Relaxed structures from a DFT study of these cases:
- MoCl5 adsorbed on a full inhibitor layer of 1,2-ethanedithiol (bound by ethanedithiol + NH2* → C2H5S2* + NH3; 3.4 per nm²) on amorphous Si3N4 with 4.3 NH2 and 4.3 NH per nm²
- the reaction [C2H4S2]H* + MoCl5 → [C2H4S2]MoCl4* + HCl at a full inhibitor layer of 1,2-ethanedithiol (bound by ethanedithiol + NH2* → C2H5S2* + NH3; 3.4 per nm²) on amorphous Si3N4 with 4.3 NH2 and 4.3 NH per nm²
- the reaction N-H* + MoCl5 → N-MoCl4* + HCl at a full inhibitor layer of 1,2-ethanedithiol (bound by ethanedithiol + NH2* → C2H5S2* + NH3; 3.4 per nm²) on amorphous Si3N4 with 4.3 NH2 and 4.3 NH per nm²
- MoCl5 adsorbed on a full inhibitor layer of 1,2-ethanedithiol (bound by ethanedithiol + NH2* → C2H5S2* + NH3; 3.4 per nm²), less one molecule per cell, on amorphous Si3N4 with 4.3 NH2 and 4.3 NH per nm²
- the reaction [C2H4S2]H* + MoCl5 → [C2H4S2]MoCl4* + HCl at a full inhibitor layer of 1,2-ethanedithiol (bound by ethanedithiol + NH2* → C2H5S2* + NH3; 3.4 per nm²), less one molecule per cell, on amorphous Si3N4 with 4.3 NH2 and 4.3 NH per nm²
- the reaction N-H* + MoCl5 → N-MoCl4* + HCl at a full inhibitor layer of 1,2-ethanedithiol (bound by ethanedithiol + NH2* → C2H5S2* + NH3; 3.4 per nm²), less one molecule per cell, on amorphous Si3N4 with 4.3 NH2 and 4.3 NH per nm²

They can include metastable forms and reference structures, such as a clean host or a free molecule. Learned potentials proposed many of the starting structures, and made any amorphous part.

A slab (C6Cl4H36MoN43S6Si31, net moment 1 μB), relaxed in r2SCAN+rVV10 with the first 39 atoms held:
127
Lattice="10.7284 0 0 0.5929 10.8538 0 0 0 27.5" pbc="T T F"
H 2.188 4.547 6
H 5.754 2.33 6.18
H 10.494 4.261 6.169
H 3.997 7.335 6.398
H 6.981 8.052 6.417
H 3.483 2.948 6.589
H 6.258 10.457 6.727
H 5.228 4.859 6.786
Si 1.007 4.577 6.898
H 1.956 8.568 7.009
H 10.335 1.802 7.178
N 3.734 6.919 7.282
Si 5.192 1.868 7.478
N 3.711 2.662 7.536
N 8.811 6.255 7.483
H 2.967 10.382 7.474
N 5.474 0.144 7.553
H 8.732 0.884 7.605
H 11.187 8.916 7.608
N 0.959 6.191 7.706
Si 7.428 7.49 7.714
N 8.138 0.096 7.828
Si 4.791 5.75 7.882
Si 2.231 7.385 7.867
N 10.335 8.554 8.019
N 1.193 3.546 8.275
Si 10.277 6.88 8.401
N 3.258 10.443 8.433
Si 10.619 2.415 8.501
N 6.178 6.616 8.522
Si 6.697 0.455 8.707
N 6.376 2.136 8.839
Si 2.889 3.427 8.774
Si 9.291 9.658 8.783
Si 8.696 4.95 8.914
N 7.897 8.588 8.904
N 9.094 3.269 8.985
N 3.942 4.813 9.137
N 2.371 7.853 9.543
Si 2.275 0.804 9.612
N 0.559 1.166 9.578
Si 3.475 9.26 9.632
Si 7.493 3.034 9.846
N 9.795 5.954 9.789
N 7.276 4.746 9.9
N 3.097 2.273 10.001
N 4.973 8.633 9.99
Si 6.624 8.933 10.026
Si 6.417 6.205 10.219
N 7.116 10.538 10.324
N 9.672 10.569 10.282
Si 3.923 5.079 10.826
N 3.427 10.567 10.796
Si 10.55 0.282 10.906
Si 1.976 7.054 11.102
N 6.974 7.623 11.125
N 5.001 6.275 11.231
N 2.3 5.317 11.301
N 7.766 2.483 11.492
Si 10.005 5.762 11.462
Si 8.46 10.319 11.458
Si 3.665 2.456 11.626
N 4.665 3.795 11.642
Si 4.733 7.939 11.616
N 0.993 9.689 11.585
N 11.112 7.05 11.706
N 10.453 4.111 11.867
N 3.053 7.983 12.13
N 4.743 1.257 12.196
N 9.014 8.845 12.231
Si 4.369 10.704 12.241
N 10.496 1.357 12.31
Si 9.4 2.726 12.316
Si 1.408 4.243 12.388
Si 10.672 8.567 12.377
Si 6.458 1.676 12.539
H 5.04 4.125 12.524
N 8.706 6.083 12.535
Si 7.916 7.584 12.542
N 2.221 2.709 12.572
N 5.258 9.294 12.574
N 7.404 0.315 12.842
Si 2.153 9.345 12.831
H 8.337 5.378 13.159
Si 1.317 1.386 13.279
N 2.95 10.816 13.3
H 5.743 9.258 13.466
H 8.017 10.675 13.725
N 0.867 8.778 13.84
N 6.221 2.45 14.065
N 9.036 2.976 14.066
H 5.291 2.833 14.217
H 9.328 3.922 14.322
S 1.121 5.09 14.33
H 3.416 5.863 14.442
S 7.046 7.914 14.471
H 0.953 8.046 14.534
H 9.747 2.404 14.563
H 3.237 4.217 15.123
C 2.796 5.217 15.069
H 9.172 6.912 15.083
H 9.238 8.691 15.117
Cl 6.9 4.953 15.208
S 0.997 1.839 15.349
C 8.643 7.817 15.388
Mo 7.367 2.674 15.602
H 2.746 10.632 15.77
Cl 8.284 0.562 15.945
H 0.994 10.392 15.889
C 1.225 0.197 16.158
H 2.061 6.737 16.429
C 2.636 5.809 16.463
C 8.392 7.786 16.881
Cl 5.632 2.428 17.085
Cl 8.976 3.556 17.086
H 2.093 5.124 17.116
S 4.218 6.277 17.215
H 7.871 6.872 17.167
H 7.803 8.642 17.212
H 4.708 5.035 17.383
H 10.34 9.014 17.459
C 1.312 0.411 17.656
S 9.983 7.754 17.759
H 2.059 1.164 17.91
H 3.54 9.57 18.016
H 0.355 0.739 18.067
S 2.298 9.706 18.511

A slab (C6H37N43S6Si31), relaxed in r2SCAN+rVV10 with the first 39 atoms held:
123
Lattice="10.7284 0 0 0.5929 10.8538 0 0 0 25" pbc="T T F"
H 2.188 4.547 6
H 5.754 2.33 6.18
H 10.494 4.261 6.169
H 3.997 7.335 6.398
H 6.981 8.052 6.418
H 3.483 2.948 6.589
H 6.258 10.457 6.727
H 5.228 4.859 6.786
Si 1.007 4.577 6.898
H 1.956 8.568 7.009
H 10.335 1.802 7.179
N 3.734 6.919 7.282
Si 5.192 1.868 7.478
N 3.711 2.662 7.536
N 8.811 6.255 7.483
H 2.967 10.382 7.474
N 5.474 0.144 7.553
H 8.732 0.884 7.606
H 11.187 8.916 7.608
N 0.959 6.191 7.706
Si 7.428 7.49 7.714
N 8.138 0.096 7.828
Si 4.791 5.75 7.882
Si 2.231 7.385 7.867
N 10.335 8.554 8.019
N 1.193 3.546 8.275
Si 10.277 6.88 8.401
N 3.258 10.443 8.433
Si 10.619 2.415 8.501
N 6.178 6.616 8.522
Si 6.697 0.455 8.707
N 6.376 2.136 8.839
Si 2.889 3.427 8.774
Si 9.291 9.658 8.783
Si 8.696 4.95 8.914
N 7.897 8.588 8.904
N 9.094 3.269 8.985
N 3.942 4.813 9.137
N 2.371 7.853 9.543
Si 2.257 0.798 9.614
N 0.537 1.148 9.57
Si 3.479 9.263 9.635
Si 7.502 3.025 9.847
N 9.798 5.955 9.781
N 7.276 4.739 9.899
N 3.078 2.262 9.996
N 4.978 8.646 10.033
Si 6.64 8.915 10.037
Si 6.419 6.196 10.215
N 7.097 10.529 10.338
N 9.642 10.539 10.319
Si 3.926 5.089 10.823
N 3.411 10.563 10.807
Si 10.525 0.282 10.913
Si 1.961 7.064 11.097
N 7.036 7.585 11.091
N 5.004 6.287 11.233
N 2.298 5.337 11.274
Si 10.028 5.758 11.444
N 7.794 2.455 11.47
Si 8.416 10.343 11.506
Si 3.659 2.45 11.618
N 4.643 3.79 11.601
Si 4.696 7.936 11.633
N 0.959 9.688 11.6
N 11.095 7.073 11.699
N 10.503 4.121 11.827
N 3.028 7.983 12.145
N 4.734 1.263 12.234
N 10.505 1.359 12.305
Si 9.434 2.76 12.318
N 8.947 8.856 12.35
Si 4.37 10.705 12.251
Si 1.429 4.249 12.354
Si 10.629 8.572 12.397
H 5.103 4.006 12.485
N 8.747 6.044 12.546
Si 7.902 7.507 12.542
Si 6.45 1.768 12.555
N 2.218 2.711 12.568
N 5.269 9.272 12.621
Si 2.127 9.351 12.83
N 7.372 0.376 12.899
H 8.484 5.277 13.154
Si 1.307 1.399 13.284
N 2.941 10.807 13.32
H 5.351 9.139 13.625
H 7.79 10.639 13.702
N 6.184 2.876 13.833
N 9.029 3.186 13.947
N 0.845 8.777 13.856
H 3.699 5.518 14.071
H 7.003 3.304 14.249
S 1.318 5.17 14.297
H 9.804 3.661 14.404
S 6.762 7.465 14.39
H 8.837 2.369 14.532
H 5.478 2.625 14.51
H 1.017 8.028 14.52
H 3.311 3.95 14.83
C 3.066 5.016 14.81
H 9.77 6.934 14.934
H 10.068 10.199 14.872
H 7.842 5.41 15.149
S 1.053 1.927 15.354
C 7.764 6.43 15.53
H 4.121 7.729 15.513
H 1.752 10.368 15.514
S 8.918 0.112 15.837
C 9.134 7.013 15.817
H 9.072 8.065 16.1
C 0.962 0.317 16.22
C 3.293 5.61 16.187
S 3.072 7.415 16.298
H 7.159 6.402 16.439
H 4.304 5.366 16.523
C 10.369 0.08 16.933
H 2.588 5.192 16.908
H 1.769 0.32 16.958
S 10.021 6.067 17.097
H 11.011 9.967 17.442
H 10.18 0.849 17.684
H 9.268 6.487 18.13

A slab (C6Cl5H37MoN43S6Si31, net moment 1.2 μB), relaxed in r2SCAN+rVV10 with the first 39 atoms held:
129
Lattice="10.7284 0 0 0.5929 10.8538 0 0 0 27.5" pbc="T T F"
H 2.188 4.547 6
H 5.754 2.33 6.18
H 10.494 4.261 6.169
H 3.997 7.335 6.398
H 6.981 8.052 6.417
H 3.483 2.948 6.589
H 6.258 10.457 6.727
H 5.228 4.859 6.786
Si 1.007 4.577 6.898
H 1.956 8.568 7.009
H 10.335 1.802 7.178
N 3.734 6.919 7.282
Si 5.192 1.868 7.478
N 3.711 2.662 7.536
N 8.811 6.255 7.483
H 2.967 10.382 7.474
N 5.474 0.144 7.553
H 8.732 0.884 7.605
H 11.187 8.916 7.608
N 0.959 6.191 7.706
Si 7.428 7.49 7.714
N 8.138 0.096 7.828
Si 4.791 5.75 7.882
Si 2.231 7.385 7.867
N 10.335 8.554 8.019
N 1.193 3.546 8.275
Si 10.277 6.88 8.401
N 3.258 10.443 8.433
Si 10.619 2.415 8.501
N 6.178 6.616 8.522
Si 6.697 0.455 8.707
N 6.376 2.136 8.839
Si 2.889 3.427 8.774
Si 9.291 9.658 8.783
Si 8.696 4.95 8.914
N 7.897 8.588 8.904
N 9.094 3.269 8.985
N 3.942 4.813 9.137
N 2.371 7.853 9.543
Si 2.258 0.798 9.616
N 0.537 1.144 9.568
Si 3.481 9.259 9.634
Si 7.5 3.026 9.843
N 9.799 5.954 9.78
N 7.274 4.74 9.894
N 3.073 2.263 10
N 4.983 8.643 10.027
Si 6.646 8.917 10.042
Si 6.42 6.196 10.217
N 7.1 10.53 10.342
N 9.642 10.529 10.32
Si 3.925 5.09 10.824
N 3.425 10.561 10.807
Si 10.522 0.28 10.91
Si 1.964 7.066 11.099
N 7.039 7.583 11.092
N 5.004 6.289 11.228
N 2.3 5.34 11.283
Si 10.036 5.761 11.442
N 7.797 2.463 11.463
Si 8.419 10.343 11.516
Si 3.661 2.45 11.622
N 4.638 3.793 11.6
Si 4.702 7.937 11.636
N 0.959 9.694 11.613
N 11.097 7.079 11.695
N 10.514 4.123 11.82
N 3.035 7.987 12.138
N 4.74 1.266 12.235
N 10.497 1.367 12.294
Si 9.431 2.772 12.3
Si 4.379 10.707 12.26
Si 1.433 4.251 12.364
Si 10.629 8.574 12.409
N 8.944 8.855 12.362
H 5.111 3.994 12.482
N 8.758 6.042 12.542
Si 7.905 7.498 12.546
Si 6.455 1.779 12.555
N 2.219 2.708 12.581
N 5.279 9.276 12.61
Si 2.134 9.344 12.834
N 7.39 0.393 12.899
H 8.498 5.274 13.152
Si 1.296 1.392 13.263
N 2.937 10.81 13.314
H 5.477 9.172 13.602
H 7.822 10.673 13.718
N 6.189 2.931 13.792
N 9.022 3.24 13.918
N 0.862 8.752 13.854
H 3.704 5.429 14.093
H 6.99 3.434 14.151
S 1.314 5.145 14.321
H 9.818 3.658 14.395
S 6.724 7.389 14.363
H 8.715 2.474 14.509
H 5.547 2.664 14.526
H 1.046 7.995 14.505
H 3.282 3.908 14.922
C 3.059 4.977 14.852
H 9.764 7.133 14.912
S 0.929 1.846 15.342
H 7.974 5.499 15.273
H 1.173 10.286 15.311
H 4.25 7.684 15.475
C 7.809 6.535 15.573
Cl 5.496 0.148 15.695
C 9.122 7.261 15.784
H 8.962 8.33 15.933
C 0.752 0.18 16.083
S 8.761 0.301 16.184
C 3.297 5.631 16.202
S 3.158 7.448 16.229
H 7.213 6.534 16.488
H 4.29 5.355 16.562
H 2.272 10.787 16.602
H 2.57 5.278 16.936
C 10.354 0.162 17.093
S 10.091 6.58 17.163
H 3.845 0.664 17.336
Cl 6.369 2.742 17.408
Mo 7.006 0.552 17.516
H 10.921 10.066 17.633
H 10.405 0.981 17.809
H 9.305 7.057 18.145
Cl 7.025 9.351 18.29
Cl 3.452 0.866 18.552
Cl 8.23 0.983 19.407

A slab (C6Cl4H36MoN43S6Si31, net moment 1 μB), relaxed in r2SCAN+rVV10 with the first 39 atoms held:
127
Lattice="10.7284 0 0 0.5929 10.8538 0 0 0 27.5" pbc="T T F"
H 2.188 4.547 6
H 5.754 2.33 6.18
H 10.494 4.261 6.169
H 3.997 7.335 6.398
H 6.981 8.052 6.417
H 3.483 2.948 6.589
H 6.258 10.457 6.727
H 5.228 4.859 6.786
Si 1.007 4.577 6.898
H 1.956 8.568 7.009
H 10.335 1.802 7.178
N 3.734 6.919 7.282
Si 5.192 1.868 7.478
N 3.711 2.662 7.536
N 8.811 6.255 7.483
H 2.967 10.382 7.474
N 5.474 0.144 7.553
H 8.732 0.884 7.605
H 11.187 8.916 7.608
N 0.959 6.191 7.706
Si 7.428 7.49 7.714
N 8.138 0.096 7.828
Si 4.791 5.75 7.882
Si 2.231 7.385 7.867
N 10.335 8.554 8.019
N 1.193 3.546 8.275
Si 10.277 6.88 8.401
N 3.258 10.443 8.433
Si 10.619 2.415 8.501
N 6.178 6.616 8.522
Si 6.697 0.455 8.707
N 6.376 2.136 8.839
Si 2.889 3.427 8.774
Si 9.291 9.658 8.783
Si 8.696 4.95 8.914
N 7.897 8.588 8.904
N 9.094 3.269 8.985
N 3.942 4.813 9.137
N 2.371 7.853 9.543
Si 2.258 0.798 9.616
N 0.537 1.143 9.568
Si 3.48 9.259 9.634
Si 7.5 3.027 9.843
N 9.8 5.954 9.779
N 7.274 4.741 9.893
N 3.074 2.263 10
N 4.982 8.644 10.028
Si 6.645 8.917 10.041
Si 6.419 6.196 10.216
N 7.1 10.53 10.342
N 9.643 10.528 10.319
Si 3.924 5.09 10.824
N 3.424 10.561 10.808
Si 10.522 0.279 10.91
Si 1.963 7.068 11.1
N 7.038 7.584 11.091
N 5.003 6.289 11.228
N 2.3 5.341 11.282
Si 10.037 5.761 11.441
N 7.795 2.465 11.463
Si 8.42 10.341 11.515
Si 3.661 2.45 11.622
N 4.638 3.793 11.601
Si 4.701 7.937 11.637
N 0.959 9.694 11.615
N 11.097 7.079 11.7
N 10.513 4.122 11.819
N 3.034 7.988 12.14
N 4.74 1.265 12.235
N 10.497 1.367 12.292
Si 9.43 2.771 12.298
Si 4.378 10.707 12.261
Si 1.433 4.25 12.362
Si 10.628 8.574 12.414
N 8.943 8.853 12.363
H 5.104 3.996 12.486
N 8.756 6.039 12.538
Si 7.904 7.496 12.544
Si 6.457 1.777 12.556
N 2.218 2.708 12.58
N 5.279 9.276 12.611
Si 2.132 9.346 12.838
N 7.394 0.394 12.897
H 8.489 5.268 13.141
Si 1.295 1.393 13.264
N 2.936 10.812 13.315
H 5.477 9.172 13.603
H 7.827 10.676 13.717
N 6.187 2.919 13.803
N 9.019 3.237 13.916
N 0.86 8.758 13.86
H 3.707 5.431 14.094
H 6.987 3.427 14.156
S 1.315 5.151 14.316
H 9.814 3.654 14.395
S 6.724 7.376 14.361
H 8.715 2.465 14.503
H 5.554 2.639 14.54
H 1.042 8.004 14.514
C 3.059 4.977 14.849
H 3.279 3.908 14.916
H 9.774 7.035 14.873
S 0.921 1.866 15.337
H 7.945 5.461 15.26
H 1.258 10.295 15.374
H 4.255 7.685 15.501
C 7.809 6.502 15.559
Cl 5.545 0.058 15.654
C 9.143 7.196 15.748
H 9.015 8.27 15.882
C 0.784 0.218 16.127
S 8.772 0.256 16.189
C 3.292 5.624 16.202
S 3.152 7.441 16.237
H 7.226 6.519 16.482
H 4.285 5.349 16.564
H 1.71 0.033 16.674
H 2.563 5.268 16.932
C 10.36 0.186 17.111
S 10.105 6.509 17.13
Mo 6.975 0.342 17.506
Cl 6.172 2.461 17.701
H 10.951 10.102 17.671
H 10.375 1.019 17.811
H 9.346 7.033 18.11
Cl 6.966 9.122 18.198
Cl 8.22 0.644 19.428
